Relaxed structures from a DFT study of these cases:
- an O vacancy with added S near the interface of amorphous Al2O3 on amorphous InGaZnO4
- an O vacancy near the interface of amorphous Al2O3 on amorphous InGaZnO4

They can include metastable forms and reference structures, such as a clean host or a free molecule. Learned potentials proposed many of the starting structures, and made any amorphous part.

A periodic cell (Al52Ga20In20O157SZn20, charge +1, net moment 1 μB), relaxed in r2SCAN:
270
Lattice="11 0 0 0 11 0 0 0 25.6374" pbc="T T T"
Ga 8.264 3.73 0.209
O 7.563 9.526 0.225
O 0.303 9.872 0.252
In 2.692 3.948 0.538
Zn 6.8 0.22 0.606
O 5.803 7.211 0.62
Zn 3.58 0.523 0.686
O 5.91 3.236 1.142
Ga 5.767 5.336 1.101
In 3.694 7.568 1.065
O 1.521 7.729 1.142
O 9.14 5.144 1.224
In 9.335 9.11 1.239
O 3.916 5.428 1.338
In 0.249 6.081 1.467
O 3.092 2.188 1.645
Zn 0.048 2.822 1.625
O 9.098 2.854 1.645
O 3.389 9.777 1.569
O 0.38 0.907 1.739
Zn 1.511 9.632 1.858
O 5.652 0.345 2.177
O 1.035 4.318 2.298
Ga 5.875 2.112 2.561
O 9.683 7.484 2.702
O 8.872 10.552 2.667
O 6.474 5.575 2.886
Zn 8.502 5.833 3.066
O 4.429 7.722 3.1
Ga 10.484 0.268 3.202
In 4.435 9.905 3.419
Ga 2.952 2.001 3.456
O 0.498 9.677 3.55
Zn 8.896 2.839 3.597
O 1.116 6.63 3.644
O 7.22 1.962 3.812
O 4.687 2.686 3.89
Zn 5.072 4.711 4.035
O 3.017 0.308 4.108
Ga 1.415 4.78 4.074
Ga 10.834 7.932 4.069
Zn 2.973 7.092 4.244
O 9.357 4.536 4.3
In 6.139 7.377 4.351
O 6.211 9.456 4.394
In 7.646 10.943 4.444
O 10.139 1.504 4.479
O 1.776 2.92 4.481
O 3.261 5.173 4.604
Zn 1.756 10.152 5.036
O 8.004 6.917 5.107
O 3.071 8.768 5.159
Ga 5.754 2.378 5.541
O 6.244 4.174 5.548
Zn 0.155 2.736 5.7
O 8.985 10.124 5.824
O 0.851 4.798 5.92
O 10.803 8.044 5.857
In 8.312 4.978 6.017
O 6.711 0.935 6.101
O 5.152 6.777 6.133
In 2.807 3.948 6.391
O 4.161 2.248 6.58
In 8.79 8.207 6.742
Zn 0.349 6.407 6.813
O 1.025 10.656 6.764
In 3.978 8.228 6.978
In 9.976 0.382 7.148
Zn 2.79 0.831 7.127
O 9.742 2.511 7.14
O 1.51 2.443 7.226
Zn 5.675 5.345 7.406
O 9.47 6.22 7.442
O 4.236 10.326 7.377
O 1.878 7.506 7.615
O 7.447 4.412 7.834
O 7.038 8.765 7.819
Ga 0.926 9.101 7.801
In 6.396 10.797 7.806
O 4.011 4.455 8.02
O 8.38 0.344 8.531
O 10.201 8.913 8.464
In 8.049 2.534 8.565
Ga 4.378 2.668 8.555
O 6.039 1.865 8.674
In 0.242 3.04 8.808
O 3.323 1.113 9.119
Zn 8.538 5.51 9.073
O 4.242 8.252 9.101
O 10.884 0.97 9.297
O 5.95 6.05 9.306
O 1.973 9.663 9.316
Ga 3.886 10.138 9.287
Zn 2.27 7.537 9.602
O 9.458 3.821 9.666
In 6.339 8.104 9.679
O 5.667 10.381 9.944
Zn 1.599 0.452 9.976
O 1.672 3.9 10.007
Ga 10.004 7.948 10.075
O 8.332 7.094 10.222
O 4.508 3.371 10.396
Ga 4.697 5.239 10.359
O 0.476 6.926 10.375
In 9.329 0.215 10.512
Zn 5.983 1.373 10.592
O 7.906 1.757 10.708
O 3.188 6.339 10.786
Ga 2.838 2.977 11.184
O 9.754 9.356 11.29
O 2.068 1.369 11.572
In 1.205 5.334 11.606
In 9.137 3.068 11.724
O 3.413 9.33 11.77
O 5.404 5.886 12.038
Zn 7.48 6.375 11.981
Ga 4.224 7.471 11.972
O 5.924 8.414 11.985
O 5.139 1.212 12.282
O 10.966 3.671 12.278
Zn 5.063 10.295 12.288
O 10.064 1.012 12.465
O 8.083 4.661 12.453
O 2.79 4.16 12.567
Ga 0.87 1.24 12.931
Ga 9.804 8.917 13.094
O 8.306 7.764 13.254
Ga 2.295 9.125 13.261
Zn 4.323 4.837 13.429
O 0.548 8.285 13.389
O 3.224 7.364 13.485
O 0.567 5.629 13.625
Ga 5.935 2.01 13.688
O 7.803 2.201 13.75
Ga 6.691 8.451 13.801
O 1.501 10.753 13.823
O 5.858 3.812 14.018
O 6.27 10.211 14.046
Al 0.047 4.011 14.076
Al 7.706 4.093 14.077
O 0.782 2.389 14.32
Al 0.639 7.005 14.628
O 9.5 9.989 14.551
In 9.305 1.098 14.768
O 9.398 3.851 14.834
O 7.418 5.605 15.049
O 3.091 9.258 15.064
O 5.7 7.623 15.218
O 4.093 5.705 15.309
Al 3.615 7.528 15.297
O 5.321 1.456 15.381
O 10.192 7.281 15.583
Al 1.909 10.462 15.572
O 1.953 6.793 15.736
Al 6.184 10.937 15.659
O 3.037 3.395 15.757
Al 5.781 5.726 15.828
Al 1.365 2.516 16.04
O 0.658 4.266 15.975
Al 2.432 5.053 16.038
Al 8.635 6.519 16.004
Al 9.801 9.02 16.044
O 7.83 0.322 16.206
O 2.212 1.005 16.265
O 8.153 8.27 16.309
O 0.447 9.7 16.329
Al 4.567 2.778 16.375
O 10.482 1.893 16.474
Al 9.764 3.595 16.645
O 5.695 4.131 16.766
O 5.511 9.762 16.772
Al 6.489 8.232 16.918
O 8.033 2.854 17.203
O 8.907 5.19 17.178
O 3.926 7.68 17.256
O 6.609 6.409 17.369
Al 7.239 4.373 17.596
Al 7.87 1.194 17.745
O 2.701 10.193 17.682
O 2.483 5.213 17.815
Al 4.151 9.329 17.8
O 4.246 1.967 17.896
O 1.511 2.606 18.016
Al 0.963 9.616 18.04
Al 2.6 1.075 18.106
Al 2.685 6.889 18.282
O 10.305 3.551 18.445
O 1.339 7.979 18.531
O 10.146 9.125 18.505
O 6.44 0.575 18.589
Al 10.856 1.822 18.606
Al 1.13 4.321 18.632
O 9.289 0.868 18.736
O 6.732 8.524 18.689
O 0.831 0.235 18.794
O 0.103 5.78 18.876
Al 7.184 6.813 19.136
Al 9.439 5.068 19.175
O 7.443 4.771 19.309
O 8.921 6.854 19.346
Al 10.667 7.474 19.25
Al 5.078 1.551 19.431
O 4.52 9.377 19.581
Al 9.461 10.347 19.61
Al 6.346 10.013 19.719
O 3.287 0.926 19.863
O 3.429 6.759 19.892
O 1.833 4.278 20.342
O 5.924 6.42 20.335
O 0.434 1.956 20.417
O 5.968 2.827 20.407
O 7.956 10.245 20.438
Al 0.968 0.239 20.677
Al 6.122 4.643 20.741
Al 4.811 7.8 20.674
O 5.533 0.387 20.833
O 2.044 9.778 20.823
O 9.796 4.623 20.869
Al 3.727 10.506 20.898
Al 2.934 5.506 21.025
O 0.073 7.504 20.987
O 10.435 10.406 21.036
O 6.163 8.826 21.398
Al 1.271 3.022 21.482
O 4.352 4.585 21.584
Al 0.056 5.757 21.729
Al 1.643 8.194 21.746
Al 6.577 1.698 21.774
O 3.601 8.239 21.969
Al 7.533 9.695 22.047
O 1.801 6.307 22.123
O 8.258 2.352 22.219
Al 8.852 4.207 22.327
O 7.145 4.843 22.261
O 0.985 0.513 22.501
O 2.676 2.491 22.512
O 0.445 4.02 22.666
O 3.833 10.947 22.707
O 9.018 9.134 22.837
Al 10.602 10.27 22.822
Al 4.132 3.412 22.897
O 9.658 5.931 22.88
O 6.95 0.141 22.962
O 5.612 2.452 23.09
Al 2.454 0.874 23.295
O 0.772 8.9 23.269
Al 9.065 7.467 23.363
Al 6.496 5.751 23.649
O 4.907 6.35 23.615
Al 4.153 7.888 23.583
Al 5.313 10.82 23.666
Al 8.716 1.719 23.826
O 7.417 7.251 23.923
O 9.976 0.492 24.151
O 9.322 3.565 24.179
O 5.354 9.127 24.197
Al 0.133 3.9 24.371
O 4.097 3.497 24.676
O 2.889 8.085 24.748
O 2.158 0.516 24.958
Al 5.699 2.616 24.983
Al 1.165 8.462 25.002
O 5.167 0.822 25.134
O 7.514 1.972 25.147
O 6.772 4.717 25.107
Al 6.59 8.269 25.135
O 0.498 2.488 25.335
O 1.064 5.041 25.336
S 10.034 7.36 25.331
Al 0.438 0.681 25.491

A periodic cell (Al52Ga20In20O157SZn20, charge +1, net moment 1 μB), relaxed in r2SCAN:
270
Lattice="11 0 0 0 11 0 0 0 25.6374" pbc="T T T"
Ga 8.441 3.799 0.161
S 9.916 8.211 0.265
O 7.261 9.546 0.427
In 2.674 3.939 0.476
Zn 6.862 0.39 0.658
Zn 3.624 0.539 0.699
O 5.906 7.153 0.676
O 1.622 7.677 0.946
In 3.775 7.531 1.046
Ga 5.779 5.244 1.11
O 9.151 5.369 1.051
O 5.863 3.22 1.163
In 0.18 6.141 1.197
O 3.932 5.407 1.295
Zn 10.949 2.858 1.55
O 3.378 9.754 1.536
O 0.332 0.911 1.615
O 3.059 2.211 1.62
O 9.013 2.749 1.583
Zn 1.46 9.553 1.783
O 5.593 0.402 2.194
O 0.944 4.385 2.185
In 8.068 8.86 2.167
Ga 5.818 2.155 2.612
O 8.691 10.746 2.7
O 6.45 5.512 2.926
Zn 8.517 5.585 2.898
Ga 10.41 0.265 3.038
O 9.208 7.469 3.144
O 4.401 7.707 3.118
In 4.462 9.886 3.35
Ga 2.871 1.995 3.414
Zn 8.847 2.788 3.503
O 0.985 6.709 3.524
O 0.398 9.657 3.453
O 6.555 9.257 3.787
O 7.116 2.057 3.932
O 4.581 2.711 3.893
O 3.007 0.288 4.042
Zn 4.978 4.695 4.049
Ga 1.311 4.824 3.953
Ga 10.714 7.947 4.084
Zn 2.869 7.132 4.206
O 9.287 4.47 4.31
O 10.084 1.445 4.409
O 1.677 2.94 4.393
In 6.092 7.258 4.399
In 7.646 0.03 4.523
O 3.151 5.209 4.516
Zn 1.698 10.159 4.94
O 3.044 8.8 5.13
Ga 5.643 2.348 5.526
O 7.784 6.875 5.471
Zn 0.046 2.755 5.603
O 6.117 4.155 5.617
O 0.775 4.83 5.809
O 10.776 8.079 5.887
O 8.9 10.121 5.899
O 6.34 0.705 5.983
In 8.293 4.924 6.051
O 4.985 6.767 6.126
In 2.709 3.954 6.302
O 4.032 2.235 6.544
O 0.984 10.649 6.707
Zn 0.327 6.398 6.792
In 8.744 8.189 6.831
In 3.867 8.222 7.005
In 9.952 0.408 7.145
Zn 2.699 0.814 7.104
O 9.634 2.528 7.077
O 1.393 2.462 7.151
Zn 5.6 5.323 7.371
O 4.142 10.303 7.413
O 9.514 6.176 7.49
O 1.831 7.5 7.622
Ga 0.853 9.088 7.741
O 7.41 4.423 7.869
O 6.981 8.796 7.886
In 6.305 10.803 7.86
O 3.898 4.45 7.961
O 8.308 0.374 8.505
Ga 4.282 2.677 8.489
O 10.148 8.915 8.476
O 5.969 1.889 8.596
In 7.999 2.551 8.582
In 0.203 3.061 8.763
O 3.224 1.145 9.086
Zn 8.547 5.495 9.081
O 4.18 8.257 9.144
O 10.812 0.982 9.243
O 5.86 6.037 9.263
O 1.884 9.663 9.295
Ga 3.795 10.136 9.317
Zn 2.204 7.55 9.624
O 9.447 3.8 9.677
In 6.277 8.061 9.687
Zn 1.515 0.46 9.946
O 1.633 3.874 10.004
O 5.555 10.456 9.987
Ga 9.966 7.935 10.081
O 8.292 7.074 10.222
Ga 4.646 5.228 10.347
O 4.479 3.355 10.352
O 0.434 6.913 10.396
In 9.26 0.213 10.48
Zn 5.888 1.477 10.563
O 7.839 1.774 10.7
O 3.14 6.326 10.793
Ga 2.815 2.947 11.16
O 9.722 9.364 11.271
O 2.041 1.341 11.55
In 1.189 5.306 11.602
In 9.13 3.04 11.729
O 3.394 9.332 11.743
Ga 4.203 7.471 11.95
O 5.39 5.883 12.01
Zn 7.482 6.363 11.989
O 5.908 8.417 11.963
Zn 5.074 10.317 12.198
O 5.111 1.242 12.288
O 10.965 3.64 12.301
O 10.052 1.005 12.4
O 8.112 4.66 12.465
O 2.799 4.127 12.552
Ga 0.846 1.233 12.91
Ga 9.809 8.934 13.074
O 8.308 7.782 13.239
Ga 2.301 9.138 13.249
Zn 4.333 4.819 13.414
O 0.555 8.285 13.364
O 3.235 7.375 13.478
O 0.58 5.607 13.628
Ga 5.952 2.009 13.68
O 7.823 2.198 13.74
Ga 6.691 8.472 13.775
O 1.499 10.758 13.816
O 5.879 3.816 14.02
O 6.298 10.234 14.022
Al 0.045 3.994 14.094
Al 7.727 4.09 14.086
O 0.712 2.329 14.35
O 9.537 10.022 14.529
Al 0.668 7.005 14.601
In 9.346 1.142 14.793
O 9.407 3.813 14.866
O 7.451 5.613 15.04
O 3.103 9.267 15.053
O 5.733 7.632 15.208
O 4.127 5.708 15.294
Al 3.643 7.537 15.282
O 5.363 1.467 15.384
O 10.221 7.288 15.553
Al 1.919 10.468 15.56
Al 6.233 10.949 15.641
O 3.061 3.388 15.742
O 1.981 6.793 15.715
Al 5.816 5.729 15.823
O 0.682 4.257 15.973
Al 2.459 5.052 16.016
Al 8.671 6.523 16
Al 9.836 9.028 15.999
Al 1.379 2.51 16.057
O 7.874 0.338 16.211
O 2.231 1.002 16.271
O 8.199 8.283 16.304
O 0.465 9.712 16.34
Al 4.603 2.789 16.372
O 10.515 1.909 16.551
Al 9.789 3.608 16.696
O 5.739 4.142 16.777
O 5.563 9.776 16.759
Al 6.534 8.243 16.906
O 8.07 2.856 17.238
O 8.951 5.199 17.168
O 3.977 7.699 17.229
O 6.664 6.417 17.367
Al 7.294 4.389 17.61
O 2.74 10.192 17.69
Al 7.92 1.191 17.763
O 2.519 5.223 17.786
Al 4.202 9.349 17.785
O 4.281 1.961 17.886
O 1.547 2.614 18.024
Al 2.636 1.067 18.112
Al 1.001 9.617 18.052
Al 2.744 6.894 18.247
O 10.323 3.56 18.532
O 1.39 7.964 18.5
O 6.492 0.566 18.61
Al 10.895 1.827 18.621
Al 1.194 4.327 18.641
O 10.223 9.129 18.559
O 6.8 8.537 18.677
O 0.885 0.248 18.81
O 9.33 0.866 18.771
O 0.158 5.758 18.942
Al 7.267 6.835 19.12
O 7.535 4.766 19.331
Al 9.495 5.081 19.301
O 8.992 6.868 19.346
Al 10.741 7.468 19.266
Al 5.114 1.535 19.415
O 4.605 9.392 19.562
Al 9.533 10.347 19.644
Al 6.431 10.01 19.737
O 3.526 6.762 19.837
O 3.374 0.895 19.865
O 1.986 4.249 20.287
O 6.009 6.422 20.306
O 0.499 1.964 20.45
O 6.006 2.845 20.361
O 8.035 10.224 20.475
Al 4.902 7.802 20.605
Al 1.029 0.244 20.699
Al 6.189 4.666 20.738
O 2.098 9.772 20.79
O 5.626 0.386 20.868
Al 3.786 10.457 20.915
Al 3.033 5.506 20.972
O 0.171 7.512 20.981
O 9.762 4.81 21.086
O 10.5 10.42 21.07
O 6.255 8.804 21.374
Al 1.387 3.053 21.451
O 4.451 4.615 21.58
Al 6.587 1.726 21.693
Al 1.74 8.18 21.69
Al 0.157 5.859 21.898
O 3.715 8.298 21.889
O 1.963 6.34 22.081
Al 7.648 9.595 22.067
O 8.286 2.231 22.189
Al 8.822 3.972 22.333
O 7.225 4.8 22.262
O 2.788 2.484 22.436
O 1.1 0.456 22.531
O 0.596 4.074 22.611
O 3.924 10.93 22.723
Al 10.71 10.228 22.841
Al 4.211 3.424 22.872
O 9.126 9.108 22.904
O 7.133 0.103 23.039
O 5.668 2.417 23.056
O 0.882 8.819 23.232
Al 2.566 0.916 23.277
O 10.27 6.232 23.368
Al 4.349 7.93 23.466
O 5.151 6.433 23.565
Al 8.484 1.276 23.727
Al 6.689 5.729 23.682
Al 5.411 10.855 23.688
Al 9.352 7.593 23.78
O 10.006 0.446 24.105
O 9.323 3.81 24.084
O 7.662 7.174 24.104
O 5.557 9.13 24.067
Al 0.112 4.079 24.276
O 4.154 3.541 24.635
O 3.159 8.147 24.685
Al 1.474 8.519 24.893
O 2.249 0.773 24.954
Al 5.773 2.686 24.981
O 5.21 0.86 25.13
O 7.555 1.945 25.096
O 6.777 4.598 25.09
Al 6.627 8.215 25.133
O 1.154 5.133 25.234
O 0.426 2.617 25.255
Al 0.474 0.79 25.389
O 0.693 9.944 25.626

A periodic cell (Al52Ga20In20O157SZn20, charge +2), relaxed in r2SCAN:
270
Lattice="11 0 0 0 11 0 0 0 25.6374" pbc="T T T"
Ga 8.307 3.783 0.067
S 9.606 6.841 0.23
O 7.609 9.548 0.225
O 0.053 9.768 0.287
In 2.836 3.907 0.498
O 5.843 7.257 0.561
Zn 6.751 0.163 0.712
Zn 3.634 0.503 0.738
O 8.535 5.785 0.854
O 1.636 7.925 0.888
In 3.811 7.709 1.014
Ga 5.781 5.381 1.088
O 5.807 3.275 1.17
O 3.906 5.528 1.23
In 0.724 6.156 1.285
In 9.265 9.109 1.375
Zn 0.113 2.852 1.484
O 9.216 3.222 1.534
O 3.011 2.141 1.615
O 0.286 0.91 1.666
O 3.312 9.834 1.651
Zn 1.425 9.684 1.906
O 5.549 0.384 2.208
O 1.105 4.346 2.226
Ga 5.852 2.151 2.584
O 8.76 10.701 2.636
O 6.426 5.618 2.881
O 9.364 7.705 2.959
Zn 8.424 5.973 3.1
O 4.431 7.782 3.082
Ga 10.396 0.354 3.174
Zn 8.874 2.958 3.44
Ga 2.911 2.031 3.458
O 1.066 6.722 3.47
O 0.39 9.734 3.538
In 4.364 9.95 3.522
O 7.24 2.025 3.759
O 4.64 2.719 3.889
Ga 1.363 4.828 4.02
Zn 5.046 4.761 4.047
O 2.922 0.352 4.142
Ga 10.76 7.964 4.084
O 9.3 4.644 4.235
Zn 2.963 7.129 4.215
O 10.095 1.633 4.397
O 1.728 2.974 4.447
In 6.108 7.448 4.397
O 6.175 9.524 4.433
In 7.629 0.014 4.47
O 3.206 5.223 4.536
Zn 1.655 10.166 5.044
O 3.009 8.804 5.128
O 7.904 6.93 5.232
Ga 5.686 2.426 5.569
O 6.195 4.208 5.552
Zn 0.105 2.767 5.68
O 0.81 4.874 5.847
O 8.98 10.169 5.828
O 10.806 8.071 5.865
In 8.307 4.978 6.019
O 6.661 0.987 6.091
O 5.044 6.792 6.106
In 2.753 3.997 6.362
O 4.091 2.278 6.566
Zn 0.333 6.438 6.843
In 8.771 8.238 6.765
O 0.993 10.685 6.785
In 3.915 8.255 6.983
Zn 2.735 0.864 7.116
O 9.696 2.539 7.129
In 9.947 0.41 7.192
O 1.45 2.503 7.197
Zn 5.639 5.379 7.395
O 9.472 6.23 7.448
O 4.194 10.348 7.361
O 1.854 7.537 7.63
O 7.422 4.436 7.826
O 7.008 8.798 7.823
Ga 0.899 9.13 7.831
In 6.354 10.827 7.802
O 3.965 4.482 7.988
O 8.334 0.365 8.541
Ga 4.327 2.7 8.545
O 10.172 8.929 8.477
In 8.011 2.56 8.576
O 5.995 1.895 8.658
In 0.212 3.069 8.812
O 3.27 1.144 9.093
Zn 8.519 5.528 9.067
O 4.212 8.281 9.099
O 10.843 0.993 9.294
O 5.913 6.072 9.287
O 1.945 9.689 9.336
Ga 3.853 10.168 9.28
Zn 2.259 7.56 9.629
O 9.432 3.839 9.671
In 6.31 8.123 9.681
O 5.623 10.419 9.94
Zn 1.561 0.482 9.978
O 1.653 3.906 10.012
Ga 9.985 7.951 10.091
O 8.31 7.102 10.222
O 4.481 3.387 10.383
Ga 4.686 5.252 10.362
O 0.464 6.933 10.384
In 9.29 0.22 10.526
Zn 5.947 1.408 10.589
O 7.878 1.778 10.711
O 3.179 6.346 10.795
Ga 2.819 2.984 11.193
O 9.747 9.364 11.3
O 2.066 1.367 11.576
In 1.194 5.337 11.621
In 9.14 3.066 11.728
O 3.407 9.314 11.782
O 5.412 5.884 12.033
Zn 7.489 6.365 11.985
Ga 4.227 7.47 11.979
O 5.923 8.419 11.971
O 5.123 1.221 12.289
O 10.981 3.64 12.286
Zn 5.051 10.301 12.284
O 10.055 1.006 12.461
O 8.104 4.659 12.473
O 2.787 4.164 12.577
Ga 0.864 1.221 12.931
Ga 9.809 8.912 13.104
O 8.309 7.76 13.254
Ga 2.294 9.097 13.269
Zn 4.33 4.834 13.429
O 0.549 8.258 13.398
O 3.236 7.338 13.495
O 0.553 5.602 13.641
Ga 5.927 2.008 13.698
O 7.794 2.182 13.753
Ga 6.691 8.441 13.795
O 1.5 10.73 13.817
O 5.867 3.813 14.029
O 6.265 10.197 14.041
Al 0.059 3.974 14.087
Al 7.722 4.068 14.088
O 0.786 2.348 14.34
Al 0.645 6.98 14.642
O 9.518 9.985 14.565
In 9.304 1.098 14.783
O 9.414 3.78 14.848
O 7.451 5.572 15.068
O 3.091 9.231 15.077
O 5.72 7.595 15.22
O 4.109 5.678 15.323
Al 3.626 7.5 15.305
O 5.33 1.439 15.392
O 10.205 7.26 15.602
Al 1.905 10.44 15.558
O 1.966 6.759 15.743
Al 6.19 10.916 15.654
O 3.053 3.361 15.777
Al 5.803 5.685 15.825
O 0.671 4.226 15.993
Al 2.447 5.021 16.047
Al 8.65 6.499 16.033
Al 9.818 9.001 16.049
Al 1.39 2.477 16.057
O 7.83 0.304 16.216
O 2.234 0.962 16.284
O 8.171 8.256 16.323
O 0.466 9.672 16.341
Al 4.582 2.748 16.403
O 10.511 1.855 16.519
Al 9.802 3.568 16.663
O 5.718 4.1 16.784
O 5.534 9.739 16.779
Al 6.506 8.205 16.918
O 8.062 2.817 17.226
O 8.951 5.158 17.188
O 3.954 7.651 17.269
O 6.653 6.376 17.368
Al 7.275 4.342 17.595
O 2.725 10.158 17.729
Al 7.878 1.159 17.761
O 2.504 5.178 17.823
Al 4.179 9.304 17.806
O 4.27 1.92 17.92
O 1.542 2.557 18.039
Al 0.99 9.575 18.048
Al 2.627 1.024 18.129
Al 2.722 6.848 18.295
O 10.338 3.518 18.474
O 1.37 7.933 18.538
O 10.177 9.08 18.512
O 6.466 0.521 18.64
Al 10.867 1.776 18.588
Al 1.18 4.268 18.66
O 6.755 8.484 18.698
O 0.838 0.193 18.814
O 9.292 0.821 18.758
O 0.165 5.724 18.984
Al 7.232 6.777 19.126
Al 9.475 5.024 19.212
O 7.493 4.728 19.313
O 8.966 6.816 19.336
Al 10.706 7.436 19.262
Al 5.088 1.475 19.453
O 4.564 9.343 19.59
Al 9.469 10.287 19.607
Al 6.382 9.959 19.751
O 3.358 0.839 19.898
O 3.489 6.699 19.9
O 1.945 4.187 20.344
O 5.97 6.366 20.322
O 0.443 1.914 20.43
O 6.004 2.793 20.38
O 7.99 10.154 20.48
Al 4.862 7.747 20.638
Al 0.93 0.198 20.69
Al 6.193 4.609 20.727
O 1.998 9.748 20.834
O 5.622 0.333 20.922
O 9.794 4.628 20.926
Al 3.704 10.373 20.943
Al 3.005 5.441 21.039
O 0.102 7.506 20.999
O 10.41 10.353 21.056
O 6.21 8.743 21.416
Al 1.317 2.964 21.471
O 4.415 4.497 21.625
Al 6.658 1.695 21.674
Al 0.107 5.752 21.719
Al 1.66 8.152 21.738
O 3.646 8.349 21.883
O 1.87 6.298 22.086
Al 7.581 9.583 22.09
O 8.281 2.342 22.259
O 7.195 4.806 22.264
Al 8.908 4.162 22.394
O 0.938 0.447 22.527
O 2.663 2.367 22.557
O 0.519 4.003 22.619
Al 4.162 3.239 22.841
Al 10.587 10.194 22.823
O 3.823 10.902 22.756
O 9.061 9.047 22.948
O 7.181 0.145 23.01
O 9.836 5.978 22.951
O 5.59 2.173 23.055
Al 2.397 0.749 23.338
O 0.782 8.848 23.33
O 4.999 6.514 23.477
Al 9.19 7.408 23.544
Al 4.347 8.096 23.461
Al 5.398 0.04 23.587
Al 6.503 5.745 23.604
Al 8.456 1.339 23.739
O 7.52 7.167 24.005
O 5.606 9.275 24.046
O 9.907 0.402 24.142
O 9.401 3.751 24.19
Al 0.21 3.828 24.307
O 4.153 3.447 24.598
O 3.183 8.399 24.695
O 1.984 0.018 24.943
Al 1.556 9.041 24.943
Al 5.755 2.669 25.024
O 6.652 4.587 25.003
O 7.525 1.981 25.144
Al 6.662 8.304 25.082
O 5.172 0.842 25.181
O 0.616 2.357 25.19
O 1.211 4.938 25.25
Al 0.26 0.598 25.469
